Relaxed structures from a DFT study of Ru(cyclo[CH2CHCHCHCHCH])(CO)3 adsorbed on Ru(10-11)

They can include metastable forms and reference structures, such as a clean host or a free molecule. Learned potentials proposed many of the starting structures, and made any amorphous part.

A slab (C9H7O3Ru97), relaxed in rev-vdW-DF2 with the first 48 atoms held:
116
Lattice="12.7002 0 0 -2.2867 12.4927 0 0 0 25" pbc="T T F"
Ru -0.196 1.928 6
Ru 6.154 1.928 6
Ru 1.54 4.01 6
Ru 7.89 4.01 6
Ru 3.275 6.092 6
Ru 9.625 6.092 6
Ru -1.339 8.174 6
Ru 5.011 8.174 6
Ru 0.396 10.256 6
Ru 6.746 10.256 6
Ru 2.132 12.338 6
Ru 8.482 12.338 6
Ru 2.401 1.528 6.343
Ru 8.751 1.528 6.343
Ru 4.136 3.61 6.343
Ru 10.486 3.61 6.343
Ru -0.478 5.692 6.343
Ru 5.872 5.692 6.343
Ru 1.257 7.774 6.343
Ru 7.607 7.774 6.343
Ru 2.993 9.856 6.343
Ru 9.343 9.856 6.343
Ru -1.622 11.938 6.343
Ru 4.728 11.938 6.343
Ru 4.419 1.61 8.058
Ru 10.769 1.61 8.058
Ru -0.196 3.692 8.058
Ru 6.154 3.692 8.058
Ru 1.54 5.774 8.058
Ru 7.89 5.774 8.058
Ru 3.275 7.856 8.058
Ru 9.625 7.856 8.058
Ru -1.339 9.939 8.058
Ru 5.011 9.939 8.058
Ru 0.396 12.021 8.058
Ru 6.746 12.021 8.058
Ru 0.665 1.21 8.401
Ru 7.015 1.21 8.401
Ru 2.401 3.292 8.401
Ru 8.751 3.292 8.401
Ru 4.136 5.374 8.401
Ru 10.486 5.374 8.401
Ru -0.478 7.456 8.401
Ru 5.872 7.456 8.401
Ru 1.257 9.539 8.401
Ru 7.607 9.539 8.401
Ru 2.993 11.621 8.401
Ru 9.343 11.621 8.401
Ru 2.676 1.301 10.138
Ru 9.042 1.296 10.126
Ru 4.389 3.387 10.101
Ru 1.532 7.543 10.148
Ru 3.256 9.641 10.149
Ru 4.996 11.698 10.129
Ru 10.775 3.381 10.165
Ru -0.206 5.466 10.153
Ru 6.133 5.465 10.161
Ru 7.875 7.55 10.155
Ru 9.618 9.629 10.152
Ru -1.342 11.706 10.15
Ru 5.258 0.906 10.469
Ru 11.623 0.907 10.489
Ru 0.64 2.982 10.502
Ru 6.991 2.984 10.471
Ru 2.423 5.055 10.493
Ru 8.723 5.051 10.494
Ru 4.135 7.147 10.487
Ru 10.467 7.138 10.485
Ru -0.488 9.224 10.474
Ru 5.866 9.228 10.476
Ru 1.254 11.316 10.495
Ru 7.593 11.322 10.474
Ru 0.995 0.94 12.148
Ru 7.305 0.925 12.139
Ru 2.707 3.023 12.138
Ru 10.814 5.128 12.136
Ru -0.179 7.209 12.143
Ru 1.54 9.284 12.142
Ru 7.916 9.292 12.137
Ru 9.649 11.369 12.136
Ru 9.065 3.027 12.159
Ru 4.417 5.111 12.206
Ru 6.175 7.247 12.16
Ru 3.296 11.364 12.19
Ru 9.9 0.504 12.431
Ru 0.673 4.763 12.425
Ru 2.371 6.845 12.415
Ru 8.812 6.844 12.422
Ru 4.102 8.92 12.407
Ru 10.488 8.923 12.426
Ru -0.502 10.972 12.428
Ru 5.88 10.953 12.416
Ru 3.495 0.574 12.512
Ru 5.306 2.651 12.466
Ru 11.683 2.652 12.496
Ru 7.068 4.764 12.523
C 5.893 1.144 13.636
O 5.118 0.143 13.98
C 9.435 2.625 14.069
H 5.962 7.136 14.107
C 6.03 5.988 14.15
Ru 7.385 2.474 14.334
C 4.766 5.291 14.353
H 3.926 5.987 14.534
O 10.523 2.554 14.624
C 7.288 5.486 14.641
H 8.111 6.214 14.739
H 4.092 3.328 15.039
C 4.766 4.139 15.358
C 7.322 4.342 15.541
C 7.776 1.294 15.74
C 6.127 3.594 15.765
H 8.149 4.295 16.252
H 4.309 4.535 16.29
O 8.011 0.542 16.587
H 6.081 3.024 16.696

A slab (C9H7O3Ru97), relaxed in rev-vdW-DF2 with the first 48 atoms held:
116
Lattice="12.7002 0 0 -2.2867 12.4927 0 0 0 25" pbc="T T F"
Ru -0.196 1.928 6
Ru 6.154 1.928 6
Ru 1.54 4.01 6
Ru 7.89 4.01 6
Ru 3.275 6.092 6
Ru 9.625 6.092 6
Ru -1.339 8.174 6
Ru 5.011 8.174 6
Ru 0.396 10.256 6
Ru 6.746 10.256 6
Ru 2.132 12.338 6
Ru 8.482 12.338 6
Ru 2.401 1.528 6.343
Ru 8.751 1.528 6.343
Ru 4.136 3.61 6.343
Ru 10.486 3.61 6.343
Ru -0.478 5.692 6.343
Ru 5.872 5.692 6.343
Ru 1.257 7.774 6.343
Ru 7.607 7.774 6.343
Ru 2.993 9.856 6.343
Ru 9.343 9.856 6.343
Ru -1.622 11.938 6.343
Ru 4.728 11.938 6.343
Ru 4.419 1.61 8.058
Ru 10.769 1.61 8.058
Ru -0.196 3.692 8.058
Ru 6.154 3.692 8.058
Ru 1.54 5.774 8.058
Ru 7.89 5.774 8.058
Ru 3.275 7.856 8.058
Ru 9.625 7.856 8.058
Ru -1.339 9.939 8.058
Ru 5.011 9.939 8.058
Ru 0.396 12.021 8.058
Ru 6.746 12.021 8.058
Ru 0.665 1.21 8.401
Ru 7.015 1.21 8.401
Ru 2.401 3.292 8.401
Ru 8.751 3.292 8.401
Ru 4.136 5.374 8.401
Ru 10.486 5.374 8.401
Ru -0.478 7.456 8.401
Ru 5.872 7.456 8.401
Ru 1.257 9.539 8.401
Ru 7.607 9.539 8.401
Ru 2.993 11.621 8.401
Ru 9.343 11.621 8.401
Ru 9.026 1.297 10.148
Ru 10.749 3.395 10.149
Ru -0.211 5.452 10.129
Ru 1.548 7.543 10.126
Ru 7.882 7.547 10.138
Ru 9.595 9.633 10.101
Ru 2.668 1.303 10.155
Ru 4.411 3.382 10.152
Ru 6.152 5.46 10.15
Ru 3.281 9.627 10.165
Ru -1.36 11.712 10.161
Ru 5 11.713 10.153
Ru 5.26 0.891 10.485
Ru 11.628 0.901 10.487
Ru 0.659 2.981 10.477
Ru 7.005 2.978 10.474
Ru 2.387 5.075 10.474
Ru 8.747 5.07 10.495
Ru 4.129 7.154 10.489
Ru 10.465 7.152 10.469
Ru -0.502 9.23 10.471
Ru 5.846 9.228 10.502
Ru 1.23 11.297 10.494
Ru 7.629 11.301 10.493
Ru 7.314 0.963 12.143
Ru 2.71 3.045 12.137
Ru 9.034 3.038 12.142
Ru 4.442 5.123 12.136
Ru -0.189 7.17 12.138
Ru 6.201 7.186 12.148
Ru 7.913 9.269 12.137
Ru 3.32 11.374 12.136
Ru 0.968 1.001 12.161
Ru 10.79 5.118 12.19
Ru 1.571 9.274 12.159
Ru 9.623 11.356 12.206
Ru 3.605 0.598 12.422
Ru 9.864 0.599 12.415
Ru 5.281 2.677 12.426
Ru 11.596 2.673 12.407
Ru 0.673 4.706 12.416
Ru 6.992 4.726 12.428
Ru 2.405 6.751 12.431
Ru 5.88 11.01 12.425
Ru 8.701 6.82 12.511
Ru 4.188 8.898 12.497
Ru 10.514 8.896 12.466
Ru -0.425 11.011 12.524
C 11.098 7.388 13.634
O 10.324 6.386 13.978
H 0.747 0.881 14.111
C 1.942 8.877 14.07
C -1.47 12.228 14.157
Ru -0.107 8.716 14.334
C 9.968 11.529 14.355
H 9.126 12.222 14.536
O 3.031 8.812 14.625
C -0.212 11.728 14.647
H 0.61 12.457 14.748
H 9.3 9.558 15.027
C 9.969 10.371 15.354
C -0.176 10.582 15.544
C 0.288 7.533 15.736
C -1.37 9.831 15.764
H 0.648 10.534 16.258
H 9.504 10.758 16.286
O 0.529 6.778 16.578
H -1.417 9.258 16.694

A slab (C9H7O3Ru97), relaxed in rev-vdW-DF2 with the first 48 atoms held:
116
Lattice="12.7002 0 0 -2.2867 12.4927 0 0 0 25" pbc="T T F"
Ru -0.196 1.928 6
Ru 6.154 1.928 6
Ru 1.54 4.01 6
Ru 7.89 4.01 6
Ru 3.275 6.092 6
Ru 9.625 6.092 6
Ru -1.339 8.174 6
Ru 5.011 8.174 6
Ru 0.396 10.256 6
Ru 6.746 10.256 6
Ru 2.132 12.338 6
Ru 8.482 12.338 6
Ru 2.401 1.528 6.343
Ru 8.751 1.528 6.343
Ru 4.136 3.61 6.343
Ru 10.486 3.61 6.343
Ru -0.478 5.692 6.343
Ru 5.872 5.692 6.343
Ru 1.257 7.774 6.343
Ru 7.607 7.774 6.343
Ru 2.993 9.856 6.343
Ru 9.343 9.856 6.343
Ru -1.622 11.938 6.343
Ru 4.728 11.938 6.343
Ru 4.419 1.61 8.058
Ru 10.769 1.61 8.058
Ru -0.196 3.692 8.058
Ru 6.154 3.692 8.058
Ru 1.54 5.774 8.058
Ru 7.89 5.774 8.058
Ru 3.275 7.856 8.058
Ru 9.625 7.856 8.058
Ru -1.339 9.939 8.058
Ru 5.011 9.939 8.058
Ru 0.396 12.021 8.058
Ru 6.746 12.021 8.058
Ru 0.665 1.21 8.401
Ru 7.015 1.21 8.401
Ru 2.401 3.292 8.401
Ru 8.751 3.292 8.401
Ru 4.136 5.374 8.401
Ru 10.486 5.374 8.401
Ru -0.478 7.456 8.401
Ru 5.872 7.456 8.401
Ru 1.257 9.539 8.401
Ru 7.607 9.539 8.401
Ru 2.993 11.621 8.401
Ru 9.343 11.621 8.401
Ru 2.673 1.28 10.128
Ru 9.038 1.296 10.146
Ru 4.44 3.386 10.116
Ru 10.758 3.385 10.138
Ru -0.204 5.457 10.109
Ru 6.155 5.462 10.148
Ru 5.008 11.706 10.149
Ru 1.529 7.539 10.164
Ru 7.881 7.54 10.155
Ru 3.267 9.626 10.166
Ru 9.62 9.627 10.152
Ru -1.352 11.718 10.163
Ru 5.265 0.92 10.48
Ru 11.629 0.904 10.497
Ru 0.642 2.97 10.472
Ru 7.002 2.985 10.489
Ru 2.404 5.04 10.456
Ru 8.728 5.062 10.493
Ru 4.125 7.128 10.509
Ru 10.473 7.142 10.475
Ru -0.487 9.235 10.472
Ru 5.877 9.224 10.461
Ru 1.253 11.315 10.474
Ru 7.605 11.305 10.479
Ru 7.331 0.945 12.122
Ru 2.711 3.005 12.142
Ru 9.093 3.021 12.132
Ru 10.789 5.125 12.13
Ru -0.208 7.199 12.129
Ru 6.181 7.224 12.142
Ru 7.915 9.284 12.142
Ru 3.315 11.403 12.133
Ru 9.632 11.356 12.147
Ru 0.957 0.947 12.193
Ru 4.404 5.109 12.16
Ru 1.556 9.301 12.175
Ru 3.537 0.52 12.415
Ru 9.874 0.558 12.426
Ru 8.758 6.843 12.427
Ru 10.488 8.91 12.425
Ru -0.494 10.979 12.42
Ru 5.87 10.991 12.422
Ru 5.309 2.615 12.524
Ru 11.61 2.665 12.515
Ru 7.026 4.745 12.509
Ru 0.644 4.763 12.47
Ru 4.167 8.948 12.467
Ru 2.418 6.822 12.554
C 1.354 3.216 13.631
C 2.584 8.412 13.849
O 0.535 2.271 14.008
Ru 2.666 4.711 14.191
C 6.59 3.486 14.513
H 7.492 2.872 14.583
C 5.321 2.804 14.692
C 6.711 4.908 14.662
H 5.316 6.598 14.735
H 5.386 1.742 14.96
H 7.711 5.248 14.96
O 2.586 8.651 15.02
C 5.59 5.703 15.33
C 4.249 3.531 15.378
C 1.619 5.597 15.489
C 4.362 4.897 15.703
H 3.535 2.913 15.932
O 0.934 6.13 16.256
H 5.996 6.122 16.272
H 3.861 5.242 16.609

A slab (C9H7O3Ru97), relaxed in rev-vdW-DF2 with the first 48 atoms held:
116
Lattice="12.7002 0 0 -2.2867 12.4927 0 0 0 25" pbc="T T F"
Ru -0.196 1.928 6
Ru 6.154 1.928 6
Ru 1.54 4.01 6
Ru 7.89 4.01 6
Ru 3.275 6.092 6
Ru 9.625 6.092 6
Ru -1.339 8.174 6
Ru 5.011 8.174 6
Ru 0.396 10.256 6
Ru 6.746 10.256 6
Ru 2.132 12.338 6
Ru 8.482 12.338 6
Ru 2.401 1.528 6.343
Ru 8.751 1.528 6.343
Ru 4.136 3.61 6.343
Ru 10.486 3.61 6.343
Ru -0.478 5.692 6.343
Ru 5.872 5.692 6.343
Ru 1.257 7.774 6.343
Ru 7.607 7.774 6.343
Ru 2.993 9.856 6.343
Ru 9.343 9.856 6.343
Ru -1.622 11.938 6.343
Ru 4.728 11.938 6.343
Ru 4.419 1.61 8.058
Ru 10.769 1.61 8.058
Ru -0.196 3.692 8.058
Ru 6.154 3.692 8.058
Ru 1.54 5.774 8.058
Ru 7.89 5.774 8.058
Ru 3.275 7.856 8.058
Ru 9.625 7.856 8.058
Ru -1.339 9.939 8.058
Ru 5.011 9.939 8.058
Ru 0.396 12.021 8.058
Ru 6.746 12.021 8.058
Ru 0.665 1.21 8.401
Ru 7.015 1.21 8.401
Ru 2.401 3.292 8.401
Ru 8.751 3.292 8.401
Ru 4.136 5.374 8.401
Ru 10.486 5.374 8.401
Ru -0.478 7.456 8.401
Ru 5.872 7.456 8.401
Ru 1.257 9.539 8.401
Ru 7.607 9.539 8.401
Ru 2.993 11.621 8.401
Ru 9.343 11.621 8.401
Ru 2.673 1.299 10.15
Ru 10.762 3.377 10.139
Ru -0.193 5.475 10.128
Ru 7.868 7.563 10.112
Ru 3.267 9.627 10.148
Ru 9.616 9.627 10.135
Ru -1.343 11.698 10.148
Ru 9.024 1.29 10.16
Ru 4.408 3.384 10.153
Ru 6.147 5.461 10.188
Ru 1.519 7.553 10.151
Ru 5.005 11.708 10.156
Ru 5.27 0.899 10.478
Ru 11.618 0.9 10.486
Ru 0.636 2.984 10.478
Ru 7.002 2.981 10.472
Ru 2.398 5.057 10.48
Ru 8.738 5.081 10.478
Ru 4.119 7.135 10.476
Ru 10.462 7.152 10.474
Ru -0.493 9.223 10.492
Ru 5.871 9.23 10.474
Ru 1.254 11.308 10.48
Ru 7.601 11.328 10.496
Ru 0.978 0.942 12.13
Ru 7.322 0.93 12.133
Ru 2.673 3.028 12.129
Ru 9.055 3.049 12.134
Ru 6.168 7.256 12.126
Ru 1.571 9.302 12.144
Ru 7.922 9.273 12.13
Ru 9.67 11.345 12.143
Ru 3.306 11.359 12.145
Ru 4.395 5.143 12.175
Ru 10.816 5.149 12.151
Ru -0.165 7.214 12.183
Ru 3.532 0.564 12.414
Ru 0.7 4.749 12.415
Ru 2.388 6.84 12.415
Ru 4.124 8.913 12.422
Ru -0.47 11.001 12.428
Ru 5.861 10.974 12.43
Ru 9.908 0.528 12.476
Ru 5.236 2.569 12.453
Ru 11.699 2.638 12.458
Ru 8.755 6.796 12.492
Ru 10.477 8.963 12.512
Ru 6.988 4.754 12.648
C 10.382 6.547 13.616
C 9.899 2.885 13.933
O 11.23 7.479 13.974
H 4.547 5.18 14.224
H 5.053 2.771 14.323
C 5.999 3.455 14.316
C 5.632 4.856 14.3
O 10.394 1.833 14.407
Ru 9.402 4.795 14.383
C 6.607 5.807 14.734
H 6.329 6.868 14.736
H 7.492 2.051 15.003
C 6.974 2.955 15.364
C 7.688 5.398 15.619
C 7.947 4.009 15.841
C 10.655 4.915 15.766
H 6.38 2.625 16.243
H 8.047 6.15 16.325
O 11.457 4.974 16.6
H 8.458 3.744 16.77
